Relaxed surfaces of Hf3Ru2Pb2 (I4/mmm)

Miller indices refer to the conventional cell with roughly a = 3.3 Å, c = 26.0 Å. A slab's termination, or an adsorbate's site, needn't be the most stable one. Unless it was free, the lattice is the bulk crystal's, which may come from another functional.

A (001) slab (3 Hf, 2 Pb and 2 Ru atoms), relaxed in r2SCAN:
7
Lattice="3.2257 0 0 0 3.2257 0 0 0 26.2167" pbc="T T F"
Pb 0 0 7.37
Hf 1.613 1.613 9.868
Ru 0 0 11.467
Hf 1.613 1.613 13.108
Ru 0 0 14.75
Hf 1.613 1.613 16.349
Pb 0 0 18.847
